Relaxed structures from a DFT study of a Si dangling bond (backed by two N and one O) near the interface of Si2N2O on Si(001)

They can include metastable forms and reference structures, such as a clean host or a free molecule. Learned potentials proposed many of the starting structures, and made any amorphous part.

A reaction's end (FH7N50O25Si161), relaxed in r2SCAN:
244
Lattice="11.5491 0 0 0 11.5491 0 -0.0578 0.2343 28.0609" pbc="T T T"
O 7.359 7.512 0.133
N 11.325 0.234 0.169
N 3.501 3.334 0.359
Si 9.492 3.915 0.722
Si 6.536 11.491 0.671
Si 1.381 0.335 0.894
Si 5.102 3.706 0.913
Si 5.886 7.646 0.881
Si 1.366 7.77 0.912
Si 9.699 0.102 0.985
Si 10.481 7.815 0.999
Si 2.076 4.024 1.14
Si 1.897 9.811 2.041
Si 5.816 1.818 2.1
Si 9.622 5.875 2.079
Si 5.957 9.658 2.107
Si 5.586 5.714 2.184
Si 9.526 2.065 2.251
Si 9.756 9.68 2.256
Si 1.671 2.088 2.412
Si 1.923 5.981 2.367
Si 7.644 5.817 3.445
Si 3.894 9.764 3.382
Si 3.809 1.92 3.481
Si 7.624 1.992 3.589
Si 11.473 5.777 3.598
Si 7.784 9.623 3.572
Si 0.092 9.752 3.619
Si 11.36 2.044 3.742
Si 3.827 5.929 3.69
Si 3.827 0.051 4.886
Si 3.833 3.882 4.868
Si 7.671 3.94 4.895
Si 7.681 7.706 4.912
Si 11.533 7.767 4.917
Si 3.866 7.898 4.914
Si 7.697 11.585 4.911
Si 11.512 0.079 5.014
Si 11.475 3.949 5.048
Si 5.743 3.938 6.248
Si 1.925 0.075 6.296
Si 5.756 0.063 6.256
Si 1.928 3.895 6.269
Si 9.54 3.937 6.336
Si 9.603 7.75 6.296
Si 1.924 7.786 6.271
Si 5.768 7.803 6.299
Si 9.577 11.597 6.335
Si 5.761 2.011 7.609
Si 1.939 5.827 7.61
Si 5.734 5.842 7.636
Si 1.922 1.999 7.652
Si 9.58 1.997 7.666
Si 9.586 5.84 7.689
Si 1.899 9.7 7.654
Si 5.761 9.725 7.663
Si 9.575 9.677 7.684
Si 3.847 2.023 8.993
Si 7.656 2.006 9.014
Si 11.529 2.001 8.995
Si 0.01 5.8 8.98
Si 3.822 5.817 9.013
Si 7.649 5.833 9.027
Si 3.829 9.714 9.019
Si 11.529 9.69 9.018
Si 7.657 9.721 9.054
Si 0.005 7.721 10.319
Si 3.825 7.753 10.331
Si -0.018 0.093 10.361
Si 3.837 0.126 10.365
Si 7.66 0.118 10.407
Si -0.005 3.898 10.397
Si 3.818 3.904 10.416
Si 7.661 3.901 10.413
Si 7.643 7.763 10.358
Si 9.613 7.726 11.633
Si 9.614 0.104 11.726
Si 1.912 0.162 11.721
Si 5.72 7.722 11.708
Si 1.917 7.756 11.692
Si 5.727 0.126 11.773
Si 1.894 3.896 11.814
Si 5.734 3.879 11.792
Si 9.612 3.891 11.762
Si 9.625 9.652 12.944
Si 1.905 9.739 12.95
Si 5.695 9.673 12.986
Si 5.747 5.812 13.116
Si 1.922 5.869 13.114
Si 9.575 5.858 13.056
Si 9.657 1.979 13.177
Si 1.89 1.994 13.261
Si 5.721 2.008 13.256
Si 7.668 9.537 14.203
Si 3.771 9.696 14.336
Si 0 9.819 14.276
Si 11.493 5.988 14.388
Si 7.735 1.935 14.528
Si 3.85 5.798 14.509
Si 7.679 5.773 14.468
Si 3.789 1.984 14.709
Si 11.517 2.036 14.69
Si 7.659 11.362 15.591
Si 7.599 7.744 15.731
Si 3.775 7.801 15.716
Si -0.021 7.992 15.667
Si 0.002 4.186 15.848
Si 7.824 3.886 15.903
Si 3.796 11.439 15.908
Si 11.438 11.486 15.935
Si 3.808 4.001 16.088
Si 9.557 8.212 16.909
Si 5.845 10.685 16.891
Si 1.854 7.864 17.082
Si 5.649 8.17 17.056
Si 5.9 3.67 17.223
Si 9.368 11.107 17.16
Si 9.74 4.414 17.322
Si 1.798 4.643 17.326
Si 1.824 11.101 17.254
O 9.298 1 17.992
N 1.689 6.302 18.03
N 1.904 9.443 17.98
N 9.102 9.582 18.052
N 6.094 2.187 18.25
H 10.08 3.342 18.282
O 5.314 7.257 18.421
O 1.485 3.506 18.489
Si 9.77 6.575 18.468
N 1.925 0.658 18.598
N 6.31 4.688 18.628
Si 6.156 0.489 18.718
N 8.26 7.145 19.096
Si 1.724 2.203 19.412
Si 5.5 5.976 19.424
Si 8.856 1.443 19.473
Si 6.638 3.254 19.5
Si 8.298 8.842 19.48
N 11.022 7.039 19.648
N 4.857 11.212 19.601
Si 3.313 0.342 19.705
Si 1.118 6.553 19.686
Si 1.654 9.453 19.684
N 7.505 0.466 19.866
H 7.918 6.666 19.925
O 6.813 9.383 19.926
N 3.366 2.05 19.954
N 8.242 3.002 19.959
N 4.109 5.128 19.998
O 0.075 9.652 20.028
N 2.107 7.909 20.341
O 10.128 1.163 20.44
N 2.515 10.63 20.603
Si 4.115 3.404 20.659
Si 10.846 8.397 20.724
Si 5.51 10.009 20.746
O 5.701 3.086 20.829
N 1.343 5.31 20.787
O 6.252 6.496 20.824
N 0.811 2.485 20.936
N 9.227 8.784 20.944
Si 3.004 5.467 21.248
N 4.723 8.597 21.437
Si 7.495 0.326 21.583
Si 10.858 2.053 21.59
Si 8.457 3.209 21.655
O 10.045 3.483 21.783
Si 1.342 3.898 21.788
Si 3.076 8.129 21.81
N 3.059 3.87 21.879
N 6.025 11.14 21.983
F 7.645 4.464 22.125
Si 5.907 7.458 22.112
O -0.023 8.193 22.19
Si 2.42 10.779 22.277
N 8.718 10.977 22.334
N 8.035 1.765 22.485
N 3.062 6.579 22.52
Si 8.685 9.293 22.484
N 7.158 8.501 22.737
O 3.61 11.734 22.712
O 1.073 11.425 22.841
N 2.59 9.26 22.988
Si 5.13 0.331 23.213
N 10.751 1.418 23.214
Si 9.138 0.71 23.41
N 5.165 2.042 23.382
H 6.036 2.556 23.398
N 0.797 4.258 23.436
N 5.387 6.409 23.486
H 6.768 8.853 23.613
Si 11.104 8.084 23.753
Si 0.814 1.084 23.894
O 7.958 6.179 23.935
N 9.736 9.133 23.917
N 2.195 2.128 23.962
Si 3.781 5.98 24
N 10.538 6.512 23.961
Si 3.87 2.612 24.301
N 3.491 4.32 24.444
Si 11.31 5.104 24.424
Si 6.531 5.992 24.637
Si 2.202 9.367 24.647
Si 1.883 3.683 24.675
N 5.4 11.358 24.809
Si 9.219 5.976 24.869
N 0.883 8.229 24.854
H 1.8 10.709 24.946
N 8.515 11.568 24.904
N 9.862 4.369 25.026
H 5.211 10.412 25.114
O 6.573 4.476 25.215
Si 9.199 10.035 25.284
N 3.211 6.792 25.416
O 0.562 0.712 25.455
O 3.462 9.303 25.743
O 6.42 7.097 25.839
N 0.678 5.531 25.871
Si 1.513 6.988 25.878
N 4.122 2.076 25.969
Si 5.413 0.974 26.066
N 6.857 1.957 26.139
O 8.069 9.188 26.105
N 9.789 1.744 26.32
N 1.626 3.237 26.34
O 8.931 6.695 26.302
O 10.404 10.494 26.288
Si 8.252 0.985 26.367
Si 9.756 3.438 26.449
Si 10.972 0.481 26.545
Si 6.874 3.627 26.591
Si 7.699 7.71 26.635
Si 3.552 7.952 26.659
Si 2.939 2.433 27.146
Si 0.794 4.422 27.26
N 8.364 3.881 27.371
N 1.988 7.677 27.396
O 5.446 11.655 27.455
O 5.772 4.239 27.564
H 10.028 8.21 27.649
N 10.784 3.987 27.698
O 2.407 1.012 27.79
O 4.707 8.041 27.751
N 8.139 0.291 28.003

A reaction's end (FH9N50O25Si161), relaxed in HSE06:
246
Lattice="11.5491 0 0 0 11.5491 0 -0.0578 0.2343 28.0609" pbc="T T T"
O 7.332 7.499 0.113
N 11.332 0.211 0.168
N 3.514 3.317 0.366
Si 9.515 3.901 0.742
Si 6.545 11.494 0.678
Si 1.384 0.323 0.894
Si 5.106 3.69 0.938
Si 5.868 7.639 0.872
Si 1.367 7.757 0.907
Si 9.708 0.093 0.982
Si 10.481 7.803 1.014
Si 2.091 4.008 1.146
Si 1.895 9.799 2.042
Si 5.824 1.807 2.124
Si 9.627 5.865 2.095
Si 5.955 9.653 2.102
Si 5.581 5.711 2.192
Si 9.538 2.052 2.261
Si 9.758 9.676 2.261
Si 1.678 2.075 2.415
Si 1.925 5.972 2.365
Si 7.642 5.814 3.45
Si 3.894 9.76 3.383
Si 3.811 1.912 3.49
Si 7.635 1.988 3.602
Si 11.479 5.773 3.604
Si 7.782 9.617 3.571
Si 0.094 9.746 3.622
Si 3.825 5.928 3.697
Si 11.369 2.039 3.75
Si 3.827 0.044 4.891
Si 3.833 3.879 4.87
Si 7.673 3.939 4.901
Si 7.681 7.704 4.915
Si 11.534 7.764 4.919
Si 3.865 7.899 4.918
Si 7.699 11.578 4.915
Si 11.515 0.073 5.018
Si 11.479 3.946 5.054
Si 5.743 3.938 6.25
Si 1.927 0.072 6.301
Si 5.757 0.061 6.258
Si 1.931 3.895 6.273
Si 9.543 3.938 6.34
Si 9.604 7.75 6.298
Si 1.924 7.787 6.274
Si 5.768 7.803 6.301
Si 9.579 11.595 6.337
Si 5.76 2.011 7.609
Si 1.939 5.829 7.612
Si 5.734 5.842 7.637
Si 1.921 1.999 7.654
Si 9.579 1.996 7.666
Si 9.586 5.842 7.692
Si 1.898 9.7 7.658
Si 5.761 9.725 7.665
Si 9.576 9.675 7.686
Si 3.846 2.027 8.992
Si 7.655 2.009 9.013
Si 11.528 2.004 8.995
Si 0.01 5.803 8.981
Si 3.821 5.821 9.014
Si 7.647 5.836 9.028
Si 3.828 9.718 9.02
Si 11.528 9.693 9.021
Si 7.657 9.723 9.055
Si 0.004 7.724 10.321
Si 3.823 7.758 10.331
Si -0.02 0.097 10.361
Si 3.835 0.131 10.363
Si 7.658 0.121 10.406
Si -0.007 3.902 10.396
Si 3.814 3.909 10.414
Si 7.659 3.905 10.412
Si 7.641 7.767 10.359
Si 9.612 7.731 11.634
Si 9.612 0.11 11.725
Si 1.911 0.17 11.718
Si 5.716 7.732 11.707
Si 1.915 7.762 11.693
Si 5.724 0.135 11.769
Si 1.892 3.902 11.813
Si 5.729 3.887 11.789
Si 9.61 3.897 11.761
Si 1.905 9.748 12.947
Si 9.624 9.659 12.943
Si 5.69 9.685 12.983
Si 5.74 5.823 13.11
Si 1.918 5.875 13.114
Si 9.572 5.863 13.056
Si 9.654 1.986 13.174
Si 1.885 2 13.258
Si 5.714 2.017 13.251
Si 7.664 9.555 14.196
Si 3.768 9.703 14.336
Si 0 9.833 14.273
Si 11.489 5.996 14.388
Si 7.728 1.952 14.519
Si 3.847 5.804 14.508
Si 7.67 5.787 14.46
Si 3.784 1.986 14.704
Si 11.513 2.045 14.687
Si 7.652 11.381 15.584
Si 3.768 7.809 15.715
Si 7.592 7.763 15.718
Si -0.025 8.006 15.66
Si -0.007 4.194 15.849
Si 7.811 3.903 15.894
Si 3.79 11.441 15.91
Si 11.435 11.499 15.935
Si 3.803 4.001 16.08
Si 9.547 8.247 16.888
Si 5.843 10.69 16.888
Si 5.647 8.175 17.049
Si 1.846 7.866 17.081
Si 5.894 3.663 17.224
Si 9.36 11.141 17.154
Si 9.72 4.446 17.308
Si 1.794 4.641 17.324
Si 1.819 11.102 17.262
O 9.283 1.017 18.006
N 1.69 6.3 18.02
N 1.899 9.444 17.982
N 9.098 9.613 18.026
N 6.087 2.191 18.258
H 10.026 3.381 18.284
Si 9.76 6.613 18.442
O 5.313 7.251 18.406
O 1.487 3.497 18.482
N 1.925 0.654 18.61
N 6.299 4.683 18.62
Si 6.157 0.495 18.721
N 8.25 7.19 19.06
Si 1.715 2.204 19.422
Si 5.488 5.969 19.407
Si 8.842 1.458 19.491
Si 6.633 3.258 19.507
Si 8.3 8.877 19.452
N 11.031 7.078 19.596
N 4.856 11.22 19.596
Si 3.312 0.344 19.705
Si 1.11 6.561 19.668
Si 1.665 9.451 19.688
N 7.494 0.473 19.874
H 7.939 6.708 19.898
O 6.81 9.396 19.921
N 3.356 2.049 19.966
N 8.229 3.01 19.982
N 4.092 5.126 19.979
O 0.1 9.661 20.06
N 2.114 7.903 20.333
O 10.112 1.163 20.45
Si 4.102 3.415 20.649
N 2.541 10.621 20.608
Si 10.842 8.4 20.706
Si 5.509 10.02 20.738
O 5.689 3.115 20.835
N 1.327 5.322 20.78
O 6.235 6.472 20.814
N 0.787 2.496 20.934
N 9.238 8.848 20.902
Si 2.988 5.474 21.228
N 4.728 8.6 21.431
F 9.064 6.044 21.54
Si 7.492 0.321 21.59
Si 10.832 2.056 21.6
Si 8.41 3.233 21.699
O 10.017 3.464 21.819
Si 1.326 3.907 21.781
Si 3.079 8.129 21.795
N 3.043 3.881 21.866
N 6.022 11.127 21.987
Si 5.896 7.451 22.086
H 7.577 4.309 22.204
O 11.488 8.138 22.179
Si 2.425 10.771 22.281
N 8.702 10.965 22.349
H 8.638 6.084 22.376
N 8.03 1.738 22.496
N 3.082 6.579 22.502
Si 8.691 9.286 22.458
N 7.191 8.431 22.726
O 1.083 11.432 22.832
O 3.614 11.703 22.759
N 2.572 9.244 22.976
Si 5.139 0.314 23.228
N 10.749 1.4 23.218
Si 9.133 0.7 23.41
N 5.164 2.026 23.387
H 6.037 2.533 23.391
N 0.798 4.263 23.438
N 5.397 6.382 23.465
H 6.848 8.715 23.643
Si 11.091 8.06 23.747
Si 0.812 1.08 23.888
O 7.98 6.053 23.905
N 9.731 9.119 23.903
N 2.192 2.13 23.959
Si 3.782 5.968 23.982
N 10.525 6.498 24.018
Si 3.866 2.598 24.297
N 3.496 4.312 24.434
Si 11.319 5.089 24.443
Si 6.529 5.976 24.626
Si 2.185 9.344 24.633
Si 1.889 3.683 24.673
N 0.877 8.198 24.838
N 5.426 11.355 24.824
Si 9.225 5.924 24.913
H 1.752 10.676 24.932
N 8.529 11.562 24.915
N 9.884 4.34 25.058
H 5.221 10.416 25.134
O 6.578 4.493 25.265
Si 9.216 10.03 25.272
N 3.212 6.788 25.398
O 0.571 0.704 25.451
O 3.444 9.297 25.729
O 6.444 7.14 25.763
N 0.697 5.508 25.878
Si 1.517 6.972 25.869
N 4.129 2.072 25.966
Si 5.428 0.981 26.068
N 6.876 1.958 26.146
O 8.104 9.179 26.111
N 9.802 1.723 26.336
N 1.642 3.229 26.339
O 8.887 6.657 26.311
O 10.425 10.476 26.272
Si 8.264 0.973 26.376
Si 10.984 0.46 26.542
Si 9.777 3.41 26.479
Si 6.895 3.617 26.622
Si 7.693 7.716 26.626
Si 3.543 7.948 26.643
Si 2.948 2.423 27.148
Si 0.813 4.404 27.266
N 8.388 3.862 27.394
N 1.985 7.665 27.386
O 5.456 11.676 27.464
O 5.803 4.218 27.606
N 10.806 3.97 27.719
O 4.702 8.023 27.729
H 10.014 8.18 27.666
O 2.409 1.008 27.796
N 8.145 0.285 28.011

A reaction's end (FH9N50O25Si161), relaxed in HSE06:
246
Lattice="11.5491 0 0 0 11.5491 0 -0.0578 0.2343 28.0609" pbc="T T T"
O 7.351 7.537 0.122
N 11.326 0.232 0.165
N 3.509 3.321 0.371
Si 9.507 3.931 0.748
Si 6.541 11.499 0.667
Si 1.377 0.336 0.894
Si 5.886 7.652 0.881
Si 1.376 7.774 0.916
Si 9.702 0.109 0.978
Si 5.093 3.692 0.973
Si 10.488 7.823 1.022
Si 2.09 4.021 1.148
Si 1.894 9.815 2.05
Si 5.814 1.8 2.131
Si 9.624 5.886 2.102
Si 5.959 9.665 2.108
Si 5.581 5.723 2.205
Si 9.528 2.067 2.256
Si 9.759 9.693 2.265
Si 1.671 2.086 2.415
Si 1.928 5.984 2.37
Si 3.895 9.769 3.386
Si 3.802 1.913 3.494
Si 7.641 5.821 3.459
Si 7.629 1.99 3.602
Si 11.479 5.781 3.605
Si 7.785 9.626 3.576
Si 0.093 9.756 3.627
Si 11.36 2.045 3.747
Si 3.824 5.939 3.706
Si 3.823 0.048 4.898
Si 3.832 3.882 4.869
Si 7.671 3.94 4.901
Si 7.68 7.71 4.919
Si 11.533 7.77 4.921
Si 3.862 7.908 4.923
Si 7.699 11.583 4.919
Si 11.513 0.081 5.021
Si 11.477 3.95 5.052
Si 5.741 3.936 6.25
Si 1.923 0.072 6.305
Si 5.756 0.062 6.26
Si 1.929 3.893 6.271
Si 9.541 3.936 6.339
Si 9.602 7.75 6.299
Si 1.921 7.789 6.277
Si 5.766 7.805 6.303
Si 9.578 11.595 6.34
Si 5.759 2.009 7.61
Si 1.937 5.825 7.609
Si 5.732 5.84 7.635
Si 1.921 1.998 7.655
Si 9.578 1.995 7.667
Si 9.583 5.839 7.689
Si 1.894 9.699 7.661
Si 5.76 9.725 7.666
Si 9.574 9.674 7.686
Si 3.845 2.019 8.994
Si 7.654 2.003 9.014
Si 11.527 1.997 8.994
Si 0.008 5.794 8.977
Si 3.82 5.812 9.01
Si 7.646 5.829 9.025
Si 3.826 9.712 9.02
Si 11.525 9.686 9.021
Si 7.655 9.717 9.054
Si 0.001 7.714 10.314
Si 3.822 7.748 10.325
Si -0.022 0.089 10.359
Si 3.834 0.122 10.364
Si 7.657 0.114 10.406
Si -0.009 3.894 10.393
Si 3.814 3.9 10.414
Si 7.658 3.897 10.411
Si 7.64 7.758 10.355
Si 9.611 7.717 11.626
Si 9.611 0.097 11.723
Si 1.908 0.156 11.716
Si 1.913 7.747 11.683
Si 5.715 7.717 11.701
Si 5.723 0.12 11.77
Si 1.889 3.889 11.809
Si 5.729 3.873 11.788
Si 9.609 3.884 11.759
Si 9.624 9.642 12.936
Si 1.902 9.728 12.938
Si 5.689 9.665 12.98
Si 5.741 5.808 13.107
Si 1.915 5.862 13.104
Si 9.572 5.851 13.05
Si 9.654 1.972 13.172
Si 1.882 1.985 13.253
Si 5.715 2.001 13.25
Si 7.666 9.524 14.188
Si 3.763 9.683 14.326
Si 0 9.807 14.265
Si 11.49 5.982 14.381
Si 7.73 1.927 14.519
Si 3.842 5.79 14.496
Si 7.673 5.766 14.455
Si 3.78 1.971 14.697
Si 11.512 2.025 14.686
Si 7.651 11.347 15.574
Si 7.598 7.736 15.719
Si 3.764 7.79 15.708
Si -0.025 7.985 15.662
Si -0.005 4.18 15.839
Si 7.814 3.881 15.889
Si 3.782 11.423 15.895
Si 11.436 11.469 15.925
Si 3.793 3.991 16.066
Si 9.551 8.204 16.904
Si 5.832 10.659 16.863
Si 5.645 8.151 17.038
Si 1.848 7.852 17.082
Si 9.362 11.087 17.138
Si 5.883 3.651 17.199
Si 9.729 4.415 17.305
Si 1.79 4.634 17.319
Si 1.82 11.084 17.254
O 9.303 0.983 17.958
N 1.685 6.291 18.027
N 1.903 9.43 17.98
N 9.098 9.571 18.039
N 6.071 2.163 18.218
H 10.063 3.339 18.258
O 5.317 7.232 18.398
O 1.487 3.487 18.474
Si 9.772 6.572 18.464
N 1.926 0.642 18.598
N 6.285 4.661 18.606
Si 6.144 0.465 18.683
N 8.261 7.139 19.088
Si 8.85 1.421 19.434
Si 1.722 2.193 19.408
Si 5.493 5.956 19.407
Si 6.618 3.223 19.466
Si 8.299 8.834 19.469
N 11.024 7.029 19.645
N 4.853 11.196 19.577
Si 3.312 0.328 19.696
Si 1.12 6.542 19.683
Si 1.66 9.44 19.685
N 7.503 0.433 19.812
N 8.231 2.98 19.895
H 7.906 6.661 19.91
O 6.815 9.372 19.925
N 3.359 2.035 19.953
N 4.104 5.111 19.991
O 0.084 9.639 20.028
N 2.108 7.896 20.34
O 10.129 1.159 20.397
Si 4.107 3.395 20.644
N 2.53 10.615 20.604
Si 10.85 8.388 20.719
Si 5.504 10 20.732
O 5.691 3.059 20.801
N 1.349 5.301 20.787
O 6.239 6.481 20.805
N 0.808 2.485 20.928
N 9.231 8.776 20.931
Si 3.006 5.459 21.245
N 4.728 8.587 21.43
Si 7.496 0.285 21.526
Si 10.847 2.045 21.557
Si 8.447 3.181 21.584
O 10.026 3.468 21.742
Si 1.345 3.89 21.793
Si 3.082 8.124 21.803
N 3.063 3.862 21.874
N 6.019 11.134 21.961
F 7.636 4.432 22.062
Si 5.906 7.439 22.1
O -0.034 8.195 22.192
Si 2.428 10.773 22.28
N 8.703 10.95 22.318
N 8.036 1.717 22.371
N 3.082 6.574 22.511
Si 8.686 9.271 22.474
N 7.175 8.453 22.735
O 3.62 11.711 22.741
O 1.083 11.436 22.826
N 2.588 9.25 22.983
Si 5.147 0.332 23.21
N 10.739 1.41 23.178
H 5.973 2.614 23.234
Si 9.123 0.706 23.364
N 5.16 2.041 23.386
N 0.795 4.272 23.437
N 5.399 6.401 23.485
H 6.812 8.757 23.637
Si 11.106 8.107 23.759
Si 0.803 1.091 23.873
N 9.73 9.146 23.916
N 2.181 2.141 23.956
Si 3.789 5.981 23.998
O 7.971 6.092 23.965
N 10.547 6.539 23.986
Si 3.86 2.614 24.297
H 7.887 2.863 24.303
H 8.519 3.249 24.296
N 3.484 4.324 24.442
Si 11.345 5.143 24.442
Si 2.212 9.373 24.642
Si 1.879 3.693 24.68
Si 6.532 6.007 24.658
N 5.43 11.38 24.811
Si 9.242 5.996 24.904
N 0.889 8.245 24.857
H 1.807 10.721 24.921
N 8.522 11.616 24.888
N 9.934 4.426 25.1
H 5.231 10.438 25.118
O 6.491 4.534 25.318
Si 9.193 10.074 25.268
O 0.544 0.717 25.431
N 3.225 6.818 25.405
O 3.464 9.323 25.744
O 6.437 7.174 25.798
N 0.73 5.54 25.876
Si 1.534 7.01 25.879
N 4.111 2.075 25.962
Si 5.416 0.991 26.075
O 8.067 9.239 26.103
N 6.847 1.979 26.199
N 9.796 1.768 26.342
N 1.627 3.239 26.345
O 8.931 6.75 26.307
O 10.391 10.52 26.278
Si 8.257 1.014 26.374
Si 10.97 0.497 26.54
Si 9.786 3.459 26.489
Si 6.876 3.65 26.646
Si 7.699 7.763 26.627
Si 3.562 7.971 26.655
Si 2.937 2.433 27.15
Si 0.815 4.432 27.269
N 8.387 3.908 27.388
N 2.001 7.693 27.397
O 5.443 11.664 27.459
N 10.809 4.006 27.737
O 5.815 4.242 27.666
H 10.028 8.216 27.675
O 2.4 1.015 27.793
O 4.711 8.041 27.751
N 8.143 0.3 28.002

A reaction's end (FH7N50O25Si161), relaxed in HSE06:
244
Lattice="11.5491 0 0 0 11.5491 0 -0.0578 0.2343 28.0609" pbc="T T T"
O 7.345 7.526 0.125
N 11.327 0.231 0.165
N 3.507 3.325 0.369
Si 9.506 3.915 0.731
Si 6.545 11.505 0.673
Si 1.38 0.331 0.893
Si 5.103 3.699 0.932
Si 5.876 7.651 0.875
Si 1.362 7.761 0.912
Si 9.704 0.105 0.979
Si 10.478 7.813 1.018
Si 2.084 4.017 1.143
Si 1.891 9.806 2.042
Si 5.822 1.817 2.119
Si 9.625 5.872 2.094
Si 5.955 9.664 2.103
Si 5.584 5.718 2.189
Si 9.534 2.064 2.255
Si 9.756 9.687 2.261
Si 1.674 2.083 2.413
Si 1.923 5.977 2.369
Si 3.893 9.766 3.381
Si 3.81 1.917 3.486
Si 7.642 5.817 3.451
Si 7.633 1.994 3.598
Si 11.476 5.776 3.604
Si 7.782 9.625 3.572
Si 0.092 9.751 3.622
Si 11.365 2.043 3.748
Si 3.827 5.931 3.694
Si 3.826 0.049 4.89
Si 3.834 3.882 4.868
Si 7.673 3.942 4.901
Si 7.681 7.708 4.913
Si 11.533 7.766 4.919
Si 3.865 7.902 4.915
Si 7.699 11.585 4.915
Si 11.514 0.078 5.018
Si 11.478 3.948 5.054
Si 1.926 0.075 6.301
Si 5.756 0.063 6.257
Si 1.931 3.895 6.272
Si 5.742 3.938 6.25
Si 9.542 3.938 6.34
Si 1.923 7.788 6.272
Si 5.767 7.805 6.3
Si 9.602 7.751 6.298
Si 9.579 11.597 6.337
Si 5.76 2.011 7.61
Si 1.939 5.828 7.611
Si 5.734 5.843 7.636
Si 1.922 1.999 7.654
Si 9.58 1.997 7.667
Si 9.585 5.842 7.691
Si 1.898 9.7 7.657
Si 5.761 9.726 7.664
Si 9.576 9.676 7.685
Si 3.847 2.023 8.995
Si 7.655 2.006 9.014
Si 11.529 2.001 8.996
Si 0.011 5.8 8.98
Si 3.822 5.817 9.013
Si 7.648 5.833 9.027
Si 3.828 9.716 9.02
Si 11.529 9.691 9.02
Si 7.657 9.721 9.054
Si 0.005 7.721 10.319
Si 3.824 7.754 10.329
Si -0.019 0.093 10.362
Si 3.836 0.126 10.365
Si 7.658 0.118 10.407
Si -0.006 3.899 10.397
Si 3.816 3.904 10.416
Si 7.66 3.902 10.413
Si 7.642 7.764 10.357
Si 9.613 7.726 11.631
Si 9.613 0.104 11.725
Si 1.911 0.162 11.72
Si 5.718 7.726 11.705
Si 1.916 7.755 11.691
Si 5.726 0.127 11.772
Si 1.892 3.896 11.814
Si 5.732 3.88 11.791
Si 9.611 3.891 11.761
Si 1.905 9.739 12.948
Si 9.625 9.652 12.943
Si 5.693 9.675 12.985
Si 5.743 5.816 13.111
Si 1.92 5.869 13.112
Si 9.574 5.858 13.055
Si 9.656 1.979 13.176
Si 1.887 1.993 13.259
Si 5.718 2.009 13.254
Si 7.667 9.54 14.198
Si 3.77 9.694 14.335
Si 0 9.819 14.274
Si 11.491 5.99 14.387
Si 7.732 1.938 14.524
Si 3.849 5.798 14.505
Si 7.674 5.778 14.46
Si 3.786 1.98 14.706
Si 11.514 2.034 14.689
Si 7.655 11.363 15.588
Si 7.597 7.75 15.725
Si 3.77 7.801 15.716
Si -0.024 7.994 15.666
Si -0.002 4.187 15.845
Si 7.816 3.893 15.893
Si 3.793 11.434 15.907
Si 11.438 11.483 15.936
Si 3.804 3.999 16.08
Si 9.551 8.219 16.907
Si 5.843 10.678 16.889
Si 5.649 8.166 17.05
Si 1.85 7.861 17.084
Si 5.896 3.663 17.222
Si 9.364 11.107 17.155
Si 9.728 4.426 17.308
Si 1.796 4.64 17.323
Si 1.825 11.094 17.259
O 9.297 0.992 17.995
N 1.686 6.298 18.028
N 1.903 9.438 17.983
N 9.101 9.585 18.045
N 6.092 2.182 18.245
H 10.046 3.352 18.269
O 5.321 7.242 18.406
O 1.491 3.492 18.477
Si 9.77 6.583 18.462
N 1.933 0.649 18.604
N 6.304 4.677 18.625
Si 6.154 0.486 18.717
N 8.262 7.154 19.091
Si 1.729 2.2 19.413
Si 5.499 5.968 19.418
Si 8.852 1.439 19.472
Si 6.634 3.244 19.497
Si 8.301 8.849 19.473
N 11.023 7.037 19.642
N 4.859 11.211 19.599
Si 3.315 0.336 19.707
Si 1.119 6.549 19.683
Si 1.66 9.447 19.688
N 7.499 0.468 19.866
H 7.908 6.676 19.913
O 6.818 9.392 19.923
N 3.365 2.044 19.959
N 8.241 2.997 19.952
N 4.11 5.119 19.995
O 0.085 9.644 20.036
N 2.109 7.902 20.339
O 10.123 1.163 20.439
N 2.528 10.62 20.609
Si 4.114 3.403 20.655
Si 10.848 8.391 20.72
Si 5.516 10.014 20.748
O 5.698 3.079 20.824
N 1.348 5.306 20.783
O 6.244 6.496 20.816
N 0.811 2.486 20.93
N 9.232 8.793 20.935
Si 3.005 5.466 21.242
N 4.727 8.602 21.436
Si 7.494 0.328 21.582
Si 10.858 2.05 21.584
Si 8.462 3.201 21.645
O 10.046 3.477 21.773
Si 1.346 3.893 21.789
Si 3.081 8.131 21.803
N 3.062 3.871 21.877
N 6.024 11.146 21.985
F 7.655 4.455 22.118
Si 5.905 7.456 22.105
O -0.037 8.172 22.188
Si 2.425 10.773 22.284
N 8.712 10.976 22.335
N 8.04 1.761 22.479
N 3.079 6.58 22.508
Si 8.686 9.292 22.476
N 7.161 8.495 22.725
O 3.614 11.718 22.738
O 1.084 11.437 22.837
N 2.581 9.251 22.986
Si 5.134 0.332 23.224
N 10.754 1.415 23.205
Si 9.142 0.71 23.403
N 5.16 2.041 23.391
H 6.026 2.56 23.39
N 0.792 4.256 23.432
N 5.391 6.413 23.487
H 6.774 8.844 23.601
Si 11.095 8.077 23.752
Si 0.816 1.091 23.889
O 7.959 6.172 23.942
N 9.734 9.135 23.911
N 2.19 2.142 23.963
Si 3.784 5.984 23.993
N 10.533 6.51 23.98
Si 3.861 2.616 24.302
N 3.487 4.327 24.442
Si 11.306 5.098 24.423
Si 6.533 6.006 24.644
Si 2.188 9.353 24.644
Si 1.88 3.7 24.683
N 0.876 8.213 24.849
N 5.415 11.366 24.819
Si 9.215 5.972 24.883
H 1.759 10.689 24.933
N 8.528 11.58 24.903
N 9.864 4.372 25.039
H 5.203 10.429 25.131
O 6.574 4.503 25.249
Si 9.205 10.044 25.277
O 0.561 0.712 25.446
N 3.209 6.802 25.405
O 3.44 9.308 25.747
O 6.421 7.128 25.826
N 0.706 5.504 25.854
Si 1.515 6.978 25.869
N 4.124 2.083 25.968
Si 5.424 0.993 26.065
N 6.87 1.971 26.139
O 8.084 9.196 26.104
N 9.797 1.748 26.325
N 1.635 3.229 26.345
O 8.92 6.697 26.308
O 10.407 10.499 26.281
Si 8.261 0.993 26.369
Si 10.975 0.483 26.541
Si 9.763 3.441 26.46
Si 6.886 3.635 26.607
Si 7.698 7.724 26.631
Si 3.539 7.955 26.657
Si 2.944 2.429 27.151
Si 0.806 4.412 27.26
N 8.377 3.881 27.386
N 1.978 7.663 27.392
O 5.456 11.685 27.459
O 5.79 4.225 27.595
N 10.793 3.994 27.704
H 10.018 8.196 27.67
O 2.409 1.011 27.797
O 4.69 8.035 27.752
N 8.144 0.302 28.004
